Relaxed structures: Pm-3n V3Sb(110) on Pnma Sb2Se3(100)

4 cells of V3Sb(110) on 3 of Sb2Se3(100), with [1-1-2] along [010]; the film is strained by +2.9% and −0.2% in the plane and −0.8% along its normal. The learned potential PET-MAD placed the film on the substrate, for up to three pairs of terminations. DFT then relaxed up to 6 Å on each side of the interface, with the rest of the substrate held and the rest of the film rigid, and the same atoms of each slab alone.

The strained slab of Pm-3n V3Sb(110) alone (32 Sb and 96 V atoms), relaxed in r2SCAN+rVV10:
128
Lattice="-11.9745 0 0 -3.9915 -11.6356 0 0 0 25.92" pbc="T T F"
V -9.359 -9.845 6.584
V -12.519 -9.721 6.582
V -5.373 -6.923 6.576
V -8.501 -6.802 6.578
V -13.345 -4.021 6.584
V -4.527 -3.899 6.582
V -9.371 -1.113 6.575
V -0.513 -0.978 6.578
V -6.932 -11.229 7.465
V -4.939 -9.779 7.483
V -2.932 -8.317 7.462
V -12.921 -6.866 7.484
V -10.925 -5.412 7.464
V -8.929 -3.958 7.484
V -6.925 -2.5 7.463
V -4.937 -1.047 7.484
V -14.371 -11.262 7.922
V -11.461 -11.185 7.929
V -10.377 -8.36 7.936
V -7.477 -8.285 7.919
V -6.387 -5.445 7.922
V -3.479 -5.369 7.93
V -11.467 -2.467 7.92
V -2.396 -2.544 7.934
Sb -8.953 -10.458 9.113
Sb -12.888 -9.091 9.112
Sb -4.968 -7.55 9.104
Sb -8.892 -6.18 9.108
Sb -12.945 -4.641 9.113
Sb -4.906 -3.273 9.112
Sb -8.959 -1.73 9.104
Sb -0.909 -0.364 9.109
V -6.385 -9.805 9.868
V -3.484 -9.743 9.87
V -2.4 -6.89 9.863
V -11.461 -6.842 9.864
V -10.377 -3.986 9.868
V -7.475 -3.924 9.869
V -6.391 -1.072 9.863
V -3.478 -1.025 9.864
V -12.918 -11.231 10.761
V -10.922 -9.774 10.818
V -8.926 -8.317 10.761
V -6.929 -6.865 10.822
V -4.935 -5.413 10.761
V -2.939 -3.956 10.818
V -0.943 -2.5 10.761
V -10.921 -1.047 10.822
V -8.385 -11.251 11.635
V -5.475 -11.204 11.631
V -13.458 -8.296 11.634
V -4.394 -8.343 11.629
V -12.376 -5.433 11.635
V -9.466 -5.386 11.631
V -8.385 -2.525 11.629
V -5.475 -2.478 11.633
Sb -14.913 -10.501 12.461
Sb -6.929 -9.047 12.46
Sb -10.921 -7.592 12.461
Sb -2.938 -6.138 12.46
Sb -6.93 -4.683 12.461
Sb -10.921 -3.229 12.46
Sb -2.939 -1.774 12.461
Sb -6.929 -0.32 12.46
V -12.399 -9.776 13.306
V -9.443 -9.772 13.305
V -8.407 -6.867 13.306
V -5.452 -6.864 13.305
V -4.416 -3.959 13.306
V -1.46 -3.955 13.305
V -9.443 -1.046 13.305
V -0.424 -1.05 13.306
V -6.931 -11.227 14.157
V -4.935 -9.773 14.199
V -2.939 -8.318 14.157
V -12.918 -6.864 14.199
V -10.922 -5.409 14.157
V -8.926 -3.955 14.199
V -6.931 -2.5 14.157
V -4.935 -1.046 14.199
V -14.386 -11.239 15.059
V -11.45 -11.214 15.057
V -10.395 -8.331 15.059
V -7.458 -8.305 15.057
V -6.403 -5.422 15.059
V -3.467 -5.396 15.057
V -11.45 -2.488 15.057
V -2.412 -2.513 15.059
Sb -8.926 -10.503 15.865
Sb -12.918 -9.042 15.867
Sb -4.935 -7.594 15.865
Sb -8.926 -6.133 15.867
Sb -12.918 -4.685 15.865
Sb -4.935 -3.225 15.867
Sb -8.926 -1.776 15.865
Sb -0.943 -0.316 15.867
V -6.385 -9.817 16.762
V -3.486 -9.727 16.758
V -2.394 -6.908 16.762
V -11.469 -6.818 16.758
V -10.377 -3.999 16.762
V -7.478 -3.909 16.758
V -6.385 -1.091 16.762
V -3.486 -1 16.758
V -12.918 -11.227 17.514
V -8.927 -8.319 17.514
V -4.935 -5.41 17.514
V -0.944 -2.501 17.514
V -10.921 -9.773 17.565
V -6.93 -6.864 17.565
V -2.939 -3.955 17.565
V -10.921 -1.046 17.565
V -8.434 -11.21 18.425
V -5.429 -11.24 18.428
V -13.412 -8.331 18.428
V -4.442 -8.301 18.425
V -12.425 -5.392 18.425
V -9.421 -5.423 18.428
V -8.434 -2.483 18.425
V -5.429 -2.514 18.428
Sb -14.897 -10.499 19.31
Sb -6.945 -9.044 19.313
Sb -10.906 -7.59 19.31
Sb -2.953 -6.135 19.313
Sb -6.914 -4.681 19.31
Sb -10.936 -3.226 19.313
Sb -2.923 -1.772 19.31
Sb -6.945 -0.317 19.313
